Relaxed crystal structures

Pb8Tb18NiI18 (P-3m1), relaxed in r2SCAN+rVV10:
{"group": "P-3m1", "cell": {"a": 13.02, "c": 10.711}, "sites": [["Pb", "2d", "1/3", "2/3", 0.0007], ["Pb", "6g", 0.3325, 0, 0], ["Tb", "6i", 0.1022, 0.8978, 0.8502], ["Tb", "6i", 0.2217, 0.7783, 0.1622], ["Tb", "6i", 0.4442, 0.5558, 0.8379], ["Ni", "1a", 0, 0, 0], ["I", "6i", 0.1106, 0.8894, 0.3411], ["I", "6i", 0.2184, 0.7816, 0.665], ["I", "6i", 0.4445, 0.5555, 0.3413]]}

Pb8Tb18RuI18 (P-3m1), relaxed in r2SCAN+rVV10:
{"group": "P-3m1", "cell": {"a": 12.977, "c": 10.775}, "sites": [["Pb", "2d", "1/3", "2/3", 0.0015], ["Pb", "6g", 0.3321, 0, 0], ["Tb", "6i", 0.0994, 0.9006, 0.8497], ["Tb", "6i", 0.2212, 0.7788, 0.1636], ["Tb", "6i", 0.4443, 0.5557, 0.8368], ["Ru", "1a", 0, 0, 0], ["I", "6i", 0.1117, 0.8883, 0.3434], ["I", "6i", 0.2195, 0.7805, 0.6645], ["I", "6i", 0.4444, 0.5556, 0.3411]]}

Pb8Tb18I18Cl (P-3m1), relaxed in r2SCAN+rVV10:
{"group": "P-3m1", "cell": {"a": 13.036, "c": 10.681}, "sites": [["Pb", "2d", "1/3", "2/3", 0.0008], ["Pb", "6g", 0.3335, 0, 0], ["Tb", "6i", 0.1134, 0.8866, 0.8435], ["Tb", "6i", 0.2221, 0.7779, 0.1613], ["Tb", "6i", 0.4436, 0.5564, 0.8391], ["I", "6i", 0.1078, 0.8922, 0.3357], ["I", "6i", 0.22, 0.78, 0.6593], ["I", "6i", 0.4448, 0.5552, 0.3415], ["Cl", "1a", 0, 0, 0]]}

Pb8Tb18WI18 (Cm), no spin, relaxed in r2SCAN+rVV10:
{"group": "Cm", "cell": {"a": 21.9, "b": 13.129, "c": 10.88, "beta": 89.88}, "sites": [["W", "2a", 0.9602, 0, 0.011], ["Pb", "2a", 0.3324, 0, -0.003], ["Pb", "2a", 0.668, 0, 0.0027], ["Pb", "4b", -0.0002, 0.3379, 0.0024], ["Pb", "4b", 0.1626, 0.1665, -0.0012], ["Pb", "4b", 0.8432, 0.157, -0.0069], ["Tb", "2a", 0.0895, 0, 0.1408], ["Tb", "4b", 0.95, 0.1712, 0.1742], ["Tb", "2a", 0.444, 0, 0.1677], ["Tb", "4b", 0.7778, 0.3312, 0.1546], ["Tb", "2a", 0.7835, 0, 0.1603], ["Tb", "4b", 0.613, 0.1672, 0.1653], ["Tb", "2a", 0.8894, 0, 0.7979], ["Tb", "4b", 0.0364, 0.1399, 0.8661], ["Tb", "2a", 0.5569, 0, 0.8338], ["Tb", "4b", 0.2211, 0.3313, 0.84], ["Tb", "2a", 0.2163, 0, 0.838], ["Tb", "4b", 0.3882, 0.1644, 0.8349], ["I", "2a", 0.1029, 0, 0.6683], ["I", "4b", 0.9436, 0.1774, 0.6474], ["I", "2a", 0.4439, 0, 0.658], ["I", "4b", 0.7744, 0.3351, 0.6603], ["I", "2a", 0.7682, 0, 0.6511], ["I", "4b", 0.6076, 0.174, 0.6714], ["I", "2a", 0.8923, 0, 0.3448], ["I", "4b", 0.0611, 0.1671, 0.347], ["I", "2a", 0.5577, 0, 0.3433], ["I", "4b", 0.2262, 0.3341, 0.3378], ["I", "2a", 0.2194, 0, 0.322], ["I", "4b", 0.3864, 0.1624, 0.3428]]}

Pb8Tb18MgI18 (P-3m1), relaxed in r2SCAN+rVV10:
{"group": "P-3m1", "cell": {"a": 12.982, "c": 10.844}, "sites": [["Pb", "2d", "1/3", "2/3", 0.0022], ["Pb", "6g", 0.3262, 0, 0], ["Tb", "6i", 0.112, 0.888, 0.8258], ["Tb", "6i", 0.222, 0.778, 0.1607], ["Tb", "6i", 0.4448, 0.5552, 0.8443], ["Mg", "1a", 0, 0, 0], ["I", "6i", 0.1131, 0.8869, 0.3464], ["I", "6i", 0.2245, 0.7755, 0.6609], ["I", "6i", 0.4453, 0.5547, 0.3382]]}

Pb8Tb18TiI18 (Cm), relaxed in r2SCAN+rVV10:
{"group": "Cm", "cell": {"a": 22.169, "b": 13.26, "c": 10.774, "beta": 89.9}, "sites": [["Ti", "2a", 0.9504, 0, 0.0363], ["Pb", "2a", 0.3321, 0, -0.003], ["Pb", "2a", 0.6689, 0, -0.0012], ["Pb", "4b", 0.0018, 0.3394, -0.0016], ["Pb", "4b", 0.1626, 0.1652, 0.0001], ["Pb", "4b", 0.8431, 0.1599, -0.0055], ["Tb", "2a", 0.0969, 0, 0.1497], ["Tb", "4b", 0.9477, 0.1967, 0.1792], ["Tb", "2a", 0.4446, 0, 0.1603], ["Tb", "4b", 0.7769, 0.3331, 0.1532], ["Tb", "2a", 0.782, 0, 0.1548], ["Tb", "4b", 0.6139, 0.1644, 0.1611], ["Tb", "2a", 0.8803, 0, 0.7973], ["Tb", "4b", 0.0426, 0.15, 0.8598], ["Tb", "2a", 0.5584, 0, 0.8329], ["Tb", "4b", 0.2211, 0.3295, 0.8429], ["Tb", "2a", 0.2178, 0, 0.8398], ["Tb", "4b", 0.3889, 0.1631, 0.8379], ["I", "2a", 0.1034, 0, 0.6673], ["I", "4b", 0.9426, 0.1726, 0.6499], ["I", "2a", 0.4448, 0, 0.658], ["I", "4b", 0.7749, 0.3349, 0.6616], ["I", "2a", 0.7644, 0, 0.6482], ["I", "4b", 0.6074, 0.1782, 0.6709], ["I", "2a", 0.9015, 0, 0.317], ["I", "4b", 0.0602, 0.171, 0.3454], ["I", "2a", 0.5577, 0, 0.3409], ["I", "4b", 0.2271, 0.3345, 0.3361], ["I", "2a", 0.2175, 0, 0.3252], ["I", "4b", 0.3835, 0.1538, 0.3489]]}

Pb8Tb18MnI18 (Cm), relaxed in r2SCAN+rVV10:
{"group": "Cm", "cell": {"a": 22.306, "b": 13.072, "c": 10.822, "beta": 89.9}, "sites": [["Mn", "2a", 0.9753, 0, 0.0032], ["Pb", "2a", 0.3326, 0, -0.003], ["Pb", "2a", 0.6674, 0, 0.0016], ["Pb", "4b", -0.0007, 0.3314, 0.0027], ["Pb", "4b", 0.1644, 0.1659, -0.0014], ["Pb", "4b", 0.8407, 0.1592, -0.0047], ["Tb", "2a", 0.0936, 0, 0.1415], ["Tb", "4b", 0.946, 0.1739, 0.1774], ["Tb", "2a", 0.4446, 0, 0.1592], ["Tb", "4b", 0.7768, 0.3336, 0.1547], ["Tb", "2a", 0.7802, 0, 0.1588], ["Tb", "4b", 0.6118, 0.1672, 0.1612], ["Tb", "2a", 0.8842, 0, 0.805], ["Tb", "4b", 0.0467, 0.1484, 0.8515], ["Tb", "2a", 0.5557, 0, 0.8423], ["Tb", "4b", 0.2208, 0.3314, 0.8413], ["Tb", "2a", 0.2197, 0, 0.8381], ["Tb", "4b", 0.3895, 0.1654, 0.8381], ["I", "2a", 0.1087, 0, 0.6597], ["I", "4b", 0.9436, 0.1733, 0.6506], ["I", "2a", 0.4454, 0, 0.6601], ["I", "4b", 0.7765, 0.3334, 0.6607], ["I", "2a", 0.769, 0, 0.6508], ["I", "4b", 0.6077, 0.1734, 0.6708], ["I", "2a", 0.8883, 0, 0.3455], ["I", "4b", 0.0583, 0.1668, 0.3442], ["I", "2a", 0.5562, 0, 0.3401], ["I", "4b", 0.2238, 0.3324, 0.337], ["I", "2a", 0.2178, 0, 0.3244], ["I", "4b", 0.3864, 0.1611, 0.3424]]}

Pb8Tb18ZnI18 (P-3m1), relaxed in r2SCAN+rVV10:
{"group": "P-3m1", "cell": {"a": 13.039, "c": 10.736}, "sites": [["Pb", "2d", "1/3", "2/3", 0.001], ["Pb", "6g", 0.3304, 0, 0], ["Tb", "6i", 0.1067, 0.8933, 0.8401], ["Tb", "6i", 0.2218, 0.7782, 0.1608], ["Tb", "6i", 0.4446, 0.5554, 0.8409], ["Zn", "1a", 0, 0, 0], ["I", "6i", 0.1116, 0.8884, 0.3426], ["I", "6i", 0.2206, 0.7794, 0.6636], ["I", "6i", 0.4447, 0.5553, 0.3399]]}
